Relaxed crystal structures

RbH3S2 (Cmc21), relaxed in r2SCAN+D3:
{"group": "Cmc2_1", "cell": {"a": 4.79, "b": 13.906, "c": 7.148}, "sites": [["Rb", "4a", 0, 0.1125, 0], ["H", "4a", 0, 0.4851, 0.3577], ["H", "8b", 0.2036, 0.1451, 0.5551], ["S", "4a", 0, 0.1991, 0.468], ["S", "4a", 0, 0.4647, 0.1733]]}

RbOH·H2O (Cmc21), relaxed in r2SCAN+D3:
{"group": "Cmc2_1", "cell": {"a": 4.214, "b": 10.753, "c": 5.924}, "sites": [["Rb", "4a", 0, 0.1537, 0], ["H", "4a", 0, 0.4901, 0.2656], ["H", "8b", 0.1921, 0.1075, 0.5381], ["O", "4a", 0, 0.1579, 0.49], ["O", "4a", 0, 0.4667, 0.1079]]}

RbOH (Cmc21), relaxed in r2SCAN+D3:
{"group": "Cmc2_1", "cell": {"a": 4.088, "b": 10.737, "c": 4.188}, "sites": [["Rb", "4a", 0, 0.3619, 0.25], ["O", "4a", 0, 0.0992, 0.2284], ["H", "4a", 0, 0.033, 0.3869]]}

Rb3(BF4)(BH4)2 (Imm2), relaxed in r2SCAN+D3:
{"group": "Imm2", "cell": {"a": 5.008, "b": 14.802, "c": 7.032}, "sites": [["Rb", "2a", 0, 0, 0.5], ["Rb", "4d", 0, 0.3271, 0.5013], ["B", "2a", 0, 0, 0], ["B", "4d", 0, 0.3335, 0.0025], ["F", "4c", 0.2277, 0, 0.1147], ["F", "4d", 0, 0.0773, 0.8849], ["H", "8e", 0.1994, 0.3321, 0.1033], ["H", "4d", 0, 0.4022, 0.9061], ["H", "4d", 0, 0.2672, 0.8984]]}

RbCH4(HF2) (Cmc21), relaxed in r2SCAN+D3:
{"group": "Cmc2_1", "cell": {"a": 5.34, "b": 10.797, "c": 6.837}, "sites": [["Rb", "4a", 0, 0.3381, 0.25], ["H", "4a", 0, 0.6665, 0.2446], ["F", "4a", 0, 0.7482, 0.356], ["F", "4a", 0, 0.5892, 0.1381], ["C", "4a", 0, 0.9505, -0.0427], ["H", "4a", 0, 0.8952, 0.0905], ["H", "4a", 0, 0.0482, 0.9952], ["H", "8b", 0.1662, 0.9296, 0.8713]]}

RbCH4(HF2) (Imm2), relaxed in r2SCAN+D3:
{"group": "Imm2", "cell": {"a": 5.072, "b": 6.379, "c": 6.351}, "sites": [["Rb", "2b", 0, 0.5, 0.74], ["H", "2a", 0, 0, 0.0342], ["F", "4d", 0, 0.1776, 0.0421], ["C", "2a", 0, 0, 0.555], ["H", "4c", 0.1752, 0, 0.6534], ["H", "4d", 0, 0.1382, 0.4543]]}
